Relaxed structures from a DFT study of Ti(CH3) adsorbed on Al-terminated γ-TiAl(110)

They can include metastable forms and reference structures, such as a clean host or a free molecule. Learned potentials proposed many of the starting structures, and made any amorphous part.

A slab (Al48CH3Ti37, net moment 0.2 μB), relaxed in rev-vdW-DF2 with the first 48 atoms held:
89
Lattice="12.1905 0 0 -4.0635 11.2331 0 0 0 25" pbc="T T F"
Al 0 1.404 6
Al 4.064 1.404 6
Al 8.127 1.404 6
Al 0 4.212 6
Al 4.064 4.212 6
Al 8.127 4.212 6
Al 0 7.021 6
Al 4.064 7.021 6
Al 8.127 7.021 6
Al 0 9.829 6
Al 4.064 9.829 6
Al 8.127 9.829 6
Ti 2.032 0 7.404
Ti 6.095 0 7.404
Ti 10.159 0 7.404
Ti 2.032 2.808 7.404
Ti 6.095 2.808 7.404
Ti 10.159 2.808 7.404
Ti -2.032 5.617 7.404
Ti 2.032 5.617 7.404
Ti 6.095 5.617 7.404
Ti -2.032 8.425 7.404
Ti 2.032 8.425 7.404
Ti 6.095 8.425 7.404
Al 0 1.404 8.808
Al 4.064 1.404 8.808
Al 8.127 1.404 8.808
Al 0 4.212 8.808
Al 4.064 4.212 8.808
Al 8.127 4.212 8.808
Al 0 7.021 8.808
Al 4.064 7.021 8.808
Al 8.127 7.021 8.808
Al 0 9.829 8.808
Al 4.064 9.829 8.808
Al 8.127 9.829 8.808
Ti 2.032 0 10.212
Ti 6.095 0 10.212
Ti 10.159 0 10.212
Ti 2.032 2.808 10.212
Ti 6.095 2.808 10.212
Ti 10.159 2.808 10.212
Ti -2.032 5.617 10.212
Ti 2.032 5.617 10.212
Ti 6.095 5.617 10.212
Ti -2.032 8.425 10.212
Ti 2.032 8.425 10.212
Ti 6.095 8.425 10.212
Al 4.087 1.433 11.616
Al 8.117 1.416 11.61
Al -0.001 4.196 11.637
Al 4.058 4.208 11.636
Al 8.132 4.231 11.627
Al 0 7.013 11.634
Al 4.057 7.011 11.633
Al 8.134 7.042 11.642
Al 0.031 9.805 11.61
Al 4.048 9.811 11.617
Al -0.016 1.397 11.652
Al 8.117 9.832 11.654
Ti 6.128 2.833 13.025
Ti 10.128 2.797 13.032
Ti -2.035 5.637 13.049
Ti 2.026 5.585 13.04
Ti 6.101 5.633 13.046
Ti -1.915 11.222 12.969
Ti 2.057 11.227 13.005
Ti 5.969 11.228 13.024
Ti 2.022 2.76 13.106
Ti 2.017 8.411 13.051
Ti 6.069 8.44 13.052
Ti -2.003 8.459 13.099
Al -0.09 1.372 14.391
Al 4.164 1.449 14.359
Al 8.102 1.414 14.363
Al -0.021 4.197 14.363
Al 4.079 4.219 14.354
Al 8.128 4.23 14.36
Al 0.017 6.994 14.352
Al 4.047 7.011 14.36
Al 8.118 7.048 14.364
Al 4.021 9.814 14.377
Al 8.057 9.863 14.395
Al 0.105 9.822 14.504
Ti -1.955 11.199 15.44
C -0.558 10.01 16.596
H -1.485 9.458 16.887
H 0.282 9.405 16.969
H -0.502 10.972 17.167

A slab (Al48CH3Ti37), relaxed in rev-vdW-DF2 with the first 48 atoms held:
89
Lattice="12.1905 0 0 -4.0635 11.2331 0 0 0 25" pbc="T T F"
Al 0 1.404 6
Al 4.064 1.404 6
Al 8.127 1.404 6
Al 0 4.212 6
Al 4.064 4.212 6
Al 8.127 4.212 6
Al 0 7.021 6
Al 4.064 7.021 6
Al 8.127 7.021 6
Al 0 9.829 6
Al 4.064 9.829 6
Al 8.127 9.829 6
Ti 2.032 0 7.404
Ti 6.095 0 7.404
Ti 10.159 0 7.404
Ti 2.032 2.808 7.404
Ti 6.095 2.808 7.404
Ti 10.159 2.808 7.404
Ti -2.032 5.617 7.404
Ti 2.032 5.617 7.404
Ti 6.095 5.617 7.404
Ti -2.032 8.425 7.404
Ti 2.032 8.425 7.404
Ti 6.095 8.425 7.404
Al 0 1.404 8.808
Al 4.064 1.404 8.808
Al 8.127 1.404 8.808
Al 0 4.212 8.808
Al 4.064 4.212 8.808
Al 8.127 4.212 8.808
Al 0 7.021 8.808
Al 4.064 7.021 8.808
Al 8.127 7.021 8.808
Al 0 9.829 8.808
Al 4.064 9.829 8.808
Al 8.127 9.829 8.808
Ti 2.032 0 10.212
Ti 6.095 0 10.212
Ti 10.159 0 10.212
Ti 2.032 2.808 10.212
Ti 6.095 2.808 10.212
Ti 10.159 2.808 10.212
Ti -2.032 5.617 10.212
Ti 2.032 5.617 10.212
Ti 6.095 5.617 10.212
Ti -2.032 8.425 10.212
Ti 2.032 8.425 10.212
Ti 6.095 8.425 10.212
Al 0.006 1.416 11.639
Al 4.062 1.409 11.639
Al 8.124 1.389 11.63
Al -0.019 4.203 11.637
Al 4.084 4.202 11.637
Al 8.126 4.196 11.612
Al -0.02 7.031 11.637
Al 4.082 7.03 11.637
Al 8.128 7.037 11.612
Al 0.001 9.825 11.639
Al 4.058 9.816 11.638
Al 8.13 9.844 11.63
Ti 2.033 5.616 12.933
Ti 2.033 0.025 13.049
Ti 10.159 -0.001 13.047
Ti 6.113 2.8 13.039
Ti 10.138 2.804 13.039
Ti 6.175 5.616 13.01
Ti 10.079 5.617 13.01
Ti -2.048 8.432 13.039
Ti 6.115 8.428 13.039
Ti 2.031 11.208 13.049
Ti 2.034 2.848 13.105
Ti 2.028 8.387 13.103
Al -0.015 1.415 14.367
Al 4.084 1.407 14.369
Al 8.123 1.389 14.362
Al -0.093 4.221 14.39
Al 4.158 4.219 14.392
Al 8.124 4.199 14.363
Al -0.091 7.012 14.389
Al 4.152 7.011 14.387
Al 8.13 7.034 14.363
Al -0.02 9.827 14.37
Al 4.077 9.818 14.368
Al 8.131 9.843 14.362
Ti 2.032 5.61 15.519
C 2.039 5.548 17.599
H 1.945 4.495 17.919
H 2.986 5.968 17.982
H 1.188 6.131 17.993
